Relaxed structures: I4/mcm TiSb2(112) on Im-3m V(111)

2 cells of TiSb2(112) on 7 of V(111), with [1-31] along [2-31]; the film is strained by +2.2% and +0.7% in the plane and −0.9% along its normal. The learned potential PET-MAD placed the film on the substrate, for up to three pairs of terminations. DFT then relaxed up to 6 Å on each side of the interface, with the rest of the substrate held and the rest of the film rigid, and the same atoms of each slab alone.

The interface (40 Sb, 20 Ti and 98 V atoms), relaxed in r2SCAN+rVV10:
158
Lattice="-2.1064 10.9451 0 -8.4256 -7.2968 0 0 0 38.4" pbc="T T F"
V -8.418 -4.87 7.65
V -6.311 -1.221 7.65
V -2.098 -1.221 7.65
V -8.418 2.427 7.65
V -4.205 2.427 7.65
V -6.311 6.075 7.65
V -2.098 6.075 7.65
V -6.311 -3.655 8.436
V -8.417 -0.007 8.436
V -4.204 -0.007 8.436
V -10.524 3.641 8.436
V -6.311 3.641 8.436
V -2.098 3.641 8.436
V -4.204 7.29 8.436
V -8.419 -2.439 9.016
V -4.207 -2.439 9.016
V -6.313 1.209 9.016
V -2.1 1.209 9.016
V -8.419 4.857 9.016
V -4.207 4.857 9.016
V -2.1 8.506 9.016
V -8.421 -4.867 9.953
V -6.315 -1.219 9.953
V -2.102 -1.219 9.953
V -8.421 2.43 9.953
V -4.209 2.43 9.953
V -6.315 6.078 9.953
V -2.102 6.078 9.953
V -6.316 -3.651 10.831
V -8.423 -0.002 10.831
V -4.21 -0.002 10.831
V -10.529 3.646 10.831
V -6.316 3.646 10.831
V -2.103 3.646 10.831
V -4.21 7.295 10.831
V -8.425 -2.433 11.701
V -4.212 -2.433 11.701
V -6.318 1.215 11.701
V -2.106 1.215 11.701
V -8.425 4.863 11.701
V -4.212 4.863 11.701
V -2.106 8.512 11.701
V -8.426 -4.865 12.543
V -6.319 -1.216 12.543
V -2.106 -1.216 12.543
V -8.426 2.432 12.543
V -4.213 2.432 12.543
V -6.319 6.081 12.543
V -2.106 6.081 12.543
V -8.405 0.02 13.345
V -6.299 -3.654 13.383
V -4.239 0.002 13.369
V -10.509 3.642 13.353
V -2.102 3.639 13.356
V -6.293 3.68 13.368
V -4.21 7.309 13.368
V -8.396 -2.405 14.202
V -4.21 -2.426 14.234
V -6.308 1.245 14.226
V -2.105 1.205 14.201
V -8.388 4.869 14.229
V -4.213 4.877 14.227
V -2.085 8.52 14.175
V -8.367 -4.887 15.125
V -2.11 -1.212 15.09
V -4.208 2.447 15.114
V -8.386 2.457 15.106
V -2.077 6.116 15.068
V -6.305 -1.168 15.173
V -6.267 6.082 15.194
V -8.408 0.034 15.944
V -10.472 3.635 15.911
V -2.064 3.632 15.889
V -6.27 -3.643 15.997
V -4.218 0.017 15.973
V -6.259 3.702 16.003
V -4.179 7.325 15.969
V -8.339 -2.416 16.684
V -6.277 1.246 16.72
V -2.081 1.206 16.683
V -4.173 -2.42 16.755
V -8.357 4.867 16.797
V -4.201 4.871 16.804
V -2.05 8.5 16.805
V -2.04 6.01 17.567
V -8.325 -4.944 17.69
V -2.159 -1.14 17.655
V -8.272 2.489 17.697
V -6.354 -1.182 17.816
V -4.2 2.432 17.769
V -6.199 6.09 17.854
V -2.097 3.526 18.269
V -6.212 -3.655 18.386
V -10.398 3.159 18.408
V -3.739 7.59 18.461
V -4.213 0.061 18.631
V -8.936 0.238 18.632
V -6.158 3.779 18.682
Sb -6.45 1.228 19.325
Sb -8.471 -2.566 19.416
Sb -4.069 -2.439 19.432
Sb -1.762 1.135 19.359
Sb -3.87 5.116 19.545
Sb -8.556 4.886 19.573
Sb -2.892 9.2 20.503
Ti -6.241 6.16 20.74
Ti -6.909 -0.902 20.891
Ti -8.347 2.341 20.859
Ti -3.172 2.759 20.984
Sb -4.314 0.126 21.333
Sb -9.578 -0.194 21.434
Sb -5.857 3.535 21.629
Sb -5.703 -2.929 22.468
Sb -1.431 1.02 22.704
Sb -2.543 4.432 23.184
Sb -4.462 6.622 23.154
Sb -6.837 0.707 23.256
Ti -2.938 9.113 23.265
Ti -8.251 -1.84 23.363
Ti -4.086 1.884 23.431
Ti -7.191 5.406 23.367
Sb -8.794 2.988 23.454
Sb -7.831 -4.639 24.006
Sb -3.66 -1.091 24.021
Sb -9.807 0.032 25.016
Sb -5.595 3.68 25.016
Sb -4.763 -3.917 25.765
Sb -6.664 -1.708 25.759
Sb -0.551 -0.269 25.765
Ti -5.19 0.842 25.763
Sb -2.451 1.94 25.759
Ti -8.344 4.479 25.762
Ti -0.977 4.491 25.763
Ti -4.131 8.127 25.762
Sb -7.933 1.654 26.507
Sb -3.72 5.303 26.507
Sb -7.78 -4.599 27.483
Sb -3.567 -0.951 27.483
Sb -9.095 -1.276 28.241
Ti -6.354 -0.142 28.186
Sb -4.882 2.372 28.241
Ti -9.487 3.475 28.187
Ti -2.141 3.506 28.186
Sb -6.784 4.564 28.246
Ti -5.274 7.123 28.187
Sb -2.571 8.213 28.246
Sb -5.861 -2.937 28.936
Sb -1.648 0.711 28.936
Sb -8.13 1.479 30.043
Sb -3.918 5.127 30.043
Ti -7.357 -1.118 30.454
Ti -3.144 2.53 30.454
Ti -6.379 6.268 30.453
Ti -2.166 9.917 30.453
Sb -6.975 -5.918 30.752
Sb -8.985 -3.608 30.752
Sb -2.762 -2.27 30.752
Sb -4.772 0.04 30.752

The strained slab of I4/mcm TiSb2(112) alone (40 Sb and 20 Ti atoms), relaxed in r2SCAN+rVV10:
60
Lattice="-2.1064 10.9451 0 -8.4256 -7.2968 0 0 0 25.6" pbc="T T F"
Sb -5.082 -2.785 7.307
Sb -0.87 0.863 7.307
Sb -7.336 1.647 7.746
Sb -3.123 5.296 7.746
Sb -8.016 -3.329 8.529
Sb -3.803 0.319 8.529
Sb -8.152 5.34 8.535
Sb -3.939 8.989 8.535
Ti -6.574 -0.883 8.619
Ti -9.737 2.769 8.626
Ti -2.362 2.765 8.619
Ti -5.524 6.417 8.626
Sb -9.361 -0.099 9.072
Sb -5.148 3.55 9.072
Sb -4.965 -2.679 10.32
Sb -0.752 0.969 10.32
Ti -7.675 -1.81 11.022
Sb -6.166 0.742 10.972
Ti -3.462 1.838 11.022
Sb -8.069 2.941 10.98
Sb -1.953 4.391 10.972
Ti -6.592 5.46 11.024
Sb -3.856 6.589 10.98
Ti -2.379 9.109 11.024
Sb -7.231 -4.645 11.774
Sb -3.018 -0.997 11.774
Sb -9.195 0.049 12.685
Sb -4.982 3.698 12.685
Ti -8.79 -2.789 13.432
Sb -6.051 -1.691 13.428
Ti -4.577 0.86 13.432
Sb -1.838 1.957 13.428
Sb -10.47 3.397 13.435
Ti -7.731 4.496 13.431
Sb -6.257 7.045 13.435
Ti -3.519 8.144 13.431
Sb -7.32 1.672 14.176
Sb -3.107 5.32 14.176
Sb -7.167 -4.582 15.152
Sb -2.954 -0.933 15.152
Sb -8.482 -1.259 15.911
Ti -5.741 -0.125 15.855
Sb -4.269 2.389 15.911
Ti -8.875 3.492 15.856
Ti -1.528 3.523 15.855
Sb -6.171 4.582 15.915
Ti -4.662 7.141 15.856
Sb -1.958 8.23 15.915
Sb -5.248 -2.92 16.605
Sb -1.036 0.729 16.605
Sb -7.518 1.496 17.712
Sb -3.305 5.144 17.712
Ti -6.744 -1.101 18.123
Ti -2.532 2.547 18.123
Ti -9.979 2.637 18.122
Ti -5.766 6.285 18.122
Sb -8.372 -3.591 18.422
Sb -4.16 0.057 18.422
Sb -8.468 5.044 18.421
Sb -4.255 8.693 18.421

The interface (40 Sb, 20 Ti and 98 V atoms), relaxed in r2SCAN+rVV10:
158
Lattice="-2.1064 10.9451 0 -8.4256 -7.2968 0 0 0 38.4" pbc="T T F"
V -8.418 -4.87 7.319
V -6.311 -1.221 7.319
V -2.098 -1.221 7.319
V -8.418 2.427 7.319
V -4.205 2.427 7.319
V -6.311 6.075 7.319
V -2.098 6.075 7.319
V -6.311 -3.655 8.104
V -8.417 -0.007 8.104
V -4.204 -0.007 8.104
V -10.524 3.641 8.104
V -6.311 3.641 8.104
V -2.098 3.641 8.104
V -4.204 7.29 8.104
V -8.419 -2.439 8.685
V -4.207 -2.439 8.685
V -6.313 1.209 8.685
V -2.1 1.209 8.685
V -8.419 4.857 8.685
V -4.207 4.857 8.685
V -2.1 8.506 8.685
V -8.421 -4.867 9.622
V -6.315 -1.219 9.622
V -2.102 -1.219 9.622
V -8.421 2.43 9.622
V -4.209 2.43 9.622
V -6.315 6.078 9.622
V -2.102 6.078 9.622
V -6.316 -3.651 10.499
V -8.423 -0.002 10.499
V -4.21 -0.002 10.499
V -10.529 3.646 10.499
V -6.316 3.646 10.499
V -2.103 3.646 10.499
V -4.21 7.295 10.499
V -8.425 -2.433 11.37
V -4.212 -2.433 11.37
V -6.318 1.215 11.37
V -2.106 1.215 11.37
V -8.425 4.863 11.37
V -4.212 4.863 11.37
V -2.106 8.512 11.37
V -8.426 -4.865 12.211
V -6.319 -1.216 12.211
V -2.106 -1.216 12.211
V -8.426 2.432 12.211
V -4.213 2.432 12.211
V -6.319 6.081 12.211
V -2.106 6.081 12.211
V -6.32 -3.682 13.019
V -8.493 0.003 13.011
V -4.191 -0.033 12.999
V -6.338 3.697 13.028
V -10.528 3.647 13.08
V -2.118 3.645 13.052
V -4.206 7.314 13.063
V -8.444 -2.433 13.829
V -6.35 1.223 13.771
V -4.217 -2.484 13.877
V -2.062 1.191 13.892
V -8.424 4.874 13.91
V -4.244 4.917 13.909
V -2.168 8.546 13.938
V -6.346 -1.29 14.661
V -8.497 2.455 14.717
V -4.209 2.456 14.695
V -8.363 -4.9 14.787
V -6.319 6.092 14.823
V -2.197 6.128 14.806
V -2.084 -1.242 14.885
V -4.224 -0.049 15.443
V -2.116 3.665 15.544
V -8.538 -0.034 15.569
V -6.342 3.71 15.601
V -6.299 -3.665 15.654
V -4.25 7.284 15.751
V -10.515 3.649 15.857
V -6.317 1.121 16.157
V -8.557 -2.361 16.296
V -2.171 1.206 16.435
V -4.19 -2.56 16.469
V -4.251 4.939 16.485
V -8.307 4.8 16.581
V -2.167 8.449 16.635
V -8.271 2.295 17.092
V -4.343 2.376 17.056
V -8.001 -4.78 17.219
V -6.444 -1.322 17.165
V -1.896 -1.29 17.525
V -6.412 6.002 17.531
V -2.23 6.01 17.525
V -4.207 -0.547 17.795
V -2.027 3.356 17.78
V -8.614 -0.044 18.082
V -6.559 3.62 18.332
V -4.626 7.299 18.379
V -5.419 -2.948 18.732
V -9.333 3.159 18.745
Sb -6.312 0.994 18.851
Sb -0.979 0.995 18.877
Sb -8.179 -2.656 18.971
Ti -3.652 1.574 19.245
Sb -4.092 4.471 19.18
Sb -2.323 8.232 19.509
Ti -6.75 -5.242 19.694
Sb -4.361 -0.97 20.476
Sb -6.328 6.52 20.616
Sb -7.639 3.451 20.93
Ti -6.685 -2.605 21.335
Ti -10.484 3.573 21.305
Ti -3.627 6.409 21.273
Ti -5.266 1.892 21.433
Sb -1.375 4.698 21.54
Sb -2.303 1.93 21.587
Sb -7.397 0.061 21.977
Sb -2.135 -1.76 22.105
Sb -7.443 -5.001 22.68
Sb -4.456 4.197 22.962
Sb -5.232 -2.277 23.72
Ti -6.657 2.333 23.692
Sb -9.543 2.358 23.702
Ti -5.064 6.927 23.735
Sb -2.093 6.911 23.712
Ti -8.171 -2.227 23.778
Sb -4.304 0.516 23.789
Ti -1.318 0.562 23.768
Sb -7.299 5.147 24.39
Sb -2.052 3.345 24.543
Sb -2.089 -1.776 25.422
Sb -7.355 0.048 25.422
Sb -8.233 -6.292 26.134
Sb -5.073 2.829 26.134
Ti -4.375 -3.567 26.175
Sb -7.32 -3.532 26.2
Ti -2.746 1.03 26.159
Ti -8.012 2.854 26.159
Sb -4.16 5.589 26.2
Ti -1.215 5.554 26.175
Sb -5.003 -0.802 26.882
Sb -1.844 8.319 26.882
Sb -1.894 3.277 28.081
Sb -7.16 5.101 28.081
Sb -1.877 -0.398 28.516
Sb -7.143 1.426 28.516
Ti -4.203 1.438 28.501
Ti -9.469 3.263 28.501
Ti -5.765 -3.025 28.618
Ti -2.606 6.096 28.618
Sb -8.149 -1.308 28.661
Sb -4.989 7.813 28.661
Sb -7.784 -4.941 29.483
Sb -4.624 4.18 29.483
Sb -5.213 -0.811 30.376
Sb -2.054 8.31 30.376
Ti -0.182 0.016 30.762
Ti -5.448 1.84 30.762
Sb -2.872 0.899 31.142
Sb -8.138 2.723 31.142

The strained slab of I4/mcm TiSb2(112) alone (40 Sb and 20 Ti atoms), relaxed in r2SCAN+rVV10:
60
Lattice="-2.1064 10.9451 0 -8.4256 -7.2968 0 0 0 25.6" pbc="T T F"
Sb -6.404 2.537 6.561
Sb -8.205 -3.138 6.781
Sb -0.894 1.245 6.85
Ti -3.829 1.495 6.986
Sb -4.159 4.149 7.286
Ti -6.842 -5.242 8.026
Sb -4.814 -0.812 8.228
Sb -1.833 8.255 8.326
Sb -6.503 6.511 8.992
Sb -7.589 3.57 9.095
Ti -3.737 6.334 9.146
Ti -6.798 -2.706 9.174
Ti -5.203 1.954 9.205
Ti -10.5 3.674 9.221
Sb -1.367 4.651 9.209
Sb -2.32 1.9 9.33
Sb -2.284 -1.741 9.64
Sb -7.546 0.065 9.619
Sb -7.585 -4.993 10.736
Sb -4.437 4.148 10.876
Ti -8.248 -2.18 11.608
Sb -5.322 -2.25 11.618
Sb -4.391 0.513 11.605
Ti -1.422 0.499 11.618
Ti -6.697 2.332 11.571
Sb -9.633 2.363 11.628
Ti -5.115 6.932 11.589
Sb -2.168 6.904 11.563
Sb -7.35 5.127 12.304
Sb -2.073 3.324 12.416
Sb -2.143 -1.786 13.294
Sb -7.409 0.038 13.294
Sb -8.286 -6.301 14.006
Ti -4.428 -3.577 14.047
Ti -2.8 1.02 14.031
Ti -8.066 2.844 14.031
Sb -5.127 2.82 14.006
Ti -1.269 5.544 14.047
Sb -7.373 -3.542 14.071
Sb -4.214 5.579 14.071
Sb -5.057 -0.812 14.754
Sb -1.897 8.309 14.754
Sb -1.948 3.267 15.953
Sb -7.214 5.091 15.953
Sb -1.93 -0.408 16.388
Sb -7.196 1.416 16.388
Ti -4.257 1.428 16.372
Ti -9.523 3.253 16.372
Ti -5.819 -3.035 16.49
Sb -8.203 -1.318 16.533
Ti -2.659 6.086 16.49
Sb -5.043 7.803 16.533
Sb -7.837 -4.951 17.355
Sb -4.678 4.17 17.355
Sb -5.267 -0.821 18.247
Sb -2.107 8.3 18.247
Ti -0.236 0.006 18.633
Ti -5.502 1.83 18.633
Sb -2.926 0.889 19.014
Sb -8.192 2.714 19.014

The interface (40 Sb, 20 Ti and 98 V atoms), relaxed in r2SCAN+rVV10:
158
Lattice="-2.1064 10.9451 0 -8.4256 -7.2968 0 0 0 38.4" pbc="T T F"
V -8.418 -4.87 7.543
V -6.311 -1.221 7.543
V -2.098 -1.221 7.543
V -8.418 2.427 7.543
V -4.205 2.427 7.543
V -6.311 6.075 7.543
V -2.098 6.075 7.543
V -6.311 -3.655 8.328
V -8.417 -0.007 8.328
V -4.204 -0.007 8.328
V -10.524 3.641 8.328
V -6.311 3.641 8.328
V -2.098 3.641 8.328
V -4.204 7.29 8.328
V -8.419 -2.439 8.909
V -4.207 -2.439 8.909
V -6.313 1.209 8.909
V -2.1 1.209 8.909
V -8.419 4.857 8.909
V -4.207 4.857 8.909
V -2.1 8.506 8.909
V -8.421 -4.867 9.846
V -6.315 -1.219 9.846
V -2.102 -1.219 9.846
V -8.421 2.43 9.846
V -4.209 2.43 9.846
V -6.315 6.078 9.846
V -2.102 6.078 9.846
V -6.316 -3.651 10.723
V -8.423 -0.002 10.723
V -4.21 -0.002 10.723
V -10.529 3.646 10.723
V -6.316 3.646 10.723
V -2.103 3.646 10.723
V -4.21 7.295 10.723
V -8.425 -2.433 11.594
V -4.212 -2.433 11.594
V -6.318 1.215 11.594
V -2.106 1.215 11.594
V -8.425 4.863 11.594
V -4.212 4.863 11.594
V -2.106 8.512 11.594
V -8.426 -4.865 12.435
V -6.319 -1.216 12.435
V -2.106 -1.216 12.435
V -8.426 2.432 12.435
V -4.213 2.432 12.435
V -6.319 6.081 12.435
V -2.106 6.081 12.435
V -4.203 -0.009 13.24
V -2.108 10.932 13.231
V -6.319 -3.656 13.262
V -8.441 0.007 13.256
V -6.316 3.651 13.257
V -2.131 3.679 13.259
V -4.228 7.263 13.277
V -4.191 -2.456 14.145
V -8.456 -2.413 14.095
V -6.325 1.228 14.107
V -2.089 1.23 14.065
V -8.448 4.848 14.101
V -4.256 4.877 14.135
V -2.136 8.494 14.088
V -8.463 -4.849 14.987
V -2.072 -1.254 15.002
V -6.318 -1.204 14.992
V -8.45 2.433 14.963
V -4.233 2.471 14.987
V -6.332 6.088 15.047
V -2.166 6.056 15.097
V -4.162 -0.028 15.709
V -6.362 -3.642 15.785
V -0.012 -0.01 15.789
V -8.383 0.049 15.861
V -6.372 3.64 15.879
V -2.152 3.674 15.854
V -4.287 7.289 15.931
V -8.486 -2.401 16.576
V -2.122 1.311 16.59
V -8.418 4.896 16.643
V -2.103 8.341 16.631
V -6.263 1.188 16.681
V -4.302 4.891 16.677
V -4.204 -2.498 16.824
V -8.457 -4.978 17.533
V -6.256 -1.234 17.538
V -1.67 -1.244 17.526
V -4.199 2.437 17.538
V -8.688 2.479 17.492
V -6.449 6.078 17.721
V -2.2 6.06 17.762
V -3.836 -0.293 17.957
V -6.48 -3.701 18.134
V -8.177 0.203 18.346
V -6.639 3.405 18.393
V -2.259 3.557 18.411
V -4.383 7.523 18.629
V -8.566 4.57 19.208
Sb -8.5 -2.36 19.253
Sb -1.697 0.831 19.289
Sb -5.591 0.976 19.375
Sb -4.598 4.836 19.369
Sb -1.974 8.676 19.416
Ti -4.432 -1.67 20.067
Sb -5.427 -4.225 20.44
Ti -8.354 -4.824 20.474
Ti -7.816 2.12 20.451
Ti -2.462 6.096 20.451
Sb -2.649 3.159 21.166
Sb -7.242 -0.59 21.281
Sb -4.638 7.738 21.659
Sb -9.114 4.039 21.928
Sb -3.921 0.141 22.624
Ti -5.411 -2.459 22.74
Sb -5.841 2.394 22.679
Ti -4.293 4.911 22.737
Ti -1.225 1.264 22.806
Sb -8.103 -3.534 22.922
Ti -8.668 1.219 22.899
Sb -1.595 5.964 22.997
Sb -7.105 5.631 23.519
Sb -2.964 9.367 23.457
Sb -6.939 -0.57 24.535
Sb -2.771 3.078 24.518
Sb -8.022 -5.947 25.231
Ti -6.548 -3.396 25.236
Sb -3.809 -2.298 25.231
Ti -9.702 0.241 25.235
Ti -2.335 0.253 25.236
Sb -8.228 2.79 25.238
Ti -5.49 3.889 25.235
Sb -4.015 6.438 25.238
Sb -9.291 -2.584 25.992
Sb -5.078 1.064 25.992
Sb -7.049 5.74 26.984
Sb -2.837 9.389 26.984
Ti -7.698 -4.377 27.661
Sb -6.212 -1.854 27.657
Ti -3.485 -0.728 27.661
Sb -8.128 0.351 27.664
Sb -1.999 1.795 27.657
Ti -6.627 2.895 27.662
Sb -3.915 3.999 27.664
Ti -2.414 6.543 27.662
Sb -9.359 3.74 28.465
Sb -5.146 7.389 28.465
Sb -9.153 -2.468 29.541
Sb -4.941 1.181 29.541
Ti -4.598 -1.728 29.972
Ti -7.77 1.94 29.974
Ti -0.386 1.921 29.972
Ti -3.557 5.588 29.974
Sb -6.162 -4.296 30.229
Sb -1.95 -0.647 30.229
Sb -6.315 4.411 30.227
Sb -2.102 8.059 30.227
Sb -6.909 -0.521 30.901
Sb -2.696 3.127 30.901

The strained slab of I4/mcm TiSb2(112) alone (40 Sb and 20 Ti atoms), relaxed in r2SCAN+rVV10:
60
Lattice="-2.1064 10.9451 0 -8.4256 -7.2968 0 0 0 25.6" pbc="T T F"
Sb -9.284 -2.578 7.185
Sb -5.071 1.07 7.185
Sb -5.68 -3.89 7.774
Sb -1.467 -0.241 7.774
Sb -5.857 4.827 7.778
Sb -1.645 8.476 7.778
Ti -8.46 -5.106 8.043
Ti -4.248 -1.458 8.043
Ti -7.456 2.249 8.047
Ti -3.244 5.897 8.047
Sb -7.084 -0.667 8.5
Sb -2.871 2.981 8.5
Sb -8.99 4.063 9.575
Sb -4.777 7.711 9.575
Sb -8.138 -3.506 10.38
Ti -5.423 -2.408 10.368
Sb -3.925 0.143 10.38
Ti -8.559 1.218 10.37
Ti -1.21 1.24 10.368
Sb -5.817 2.341 10.38
Ti -4.346 4.867 10.37
Sb -1.604 5.989 10.379
Sb -7.101 5.696 11.069
Sb -2.888 9.344 11.069
Sb -6.948 -0.557 12.069
Sb -2.735 3.091 12.069
Sb -8.013 -5.934 12.793
Ti -6.54 -3.383 12.798
Sb -3.801 -2.286 12.793
Ti -9.694 0.253 12.797
Ti -2.327 0.265 12.798
Sb -8.22 2.802 12.8
Ti -5.481 3.901 12.797
Sb -4.007 6.45 12.8
Sb -9.283 -2.572 13.554
Sb -5.07 1.077 13.554
Sb -7.041 5.753 14.546
Sb -2.828 9.401 14.546
Ti -7.69 -4.364 15.223
Sb -6.203 -1.841 15.219
Ti -3.477 -0.716 15.223
Sb -8.119 0.363 15.226
Sb -1.99 1.807 15.219
Ti -6.618 2.907 15.224
Sb -3.907 4.011 15.226
Ti -2.406 6.556 15.224
Sb -9.351 3.753 16.027
Sb -5.138 7.401 16.027
Sb -9.145 -2.455 17.103
Sb -4.932 1.193 17.103
Ti -4.59 -1.715 17.534
Ti -0.377 1.933 17.534
Ti -7.761 1.952 17.536
Ti -3.549 5.601 17.536
Sb -6.154 -4.283 17.791
Sb -1.941 -0.635 17.791
Sb -6.306 4.424 17.789
Sb -2.094 8.072 17.789
Sb -6.9 -0.509 18.463
Sb -2.687 3.139 18.463
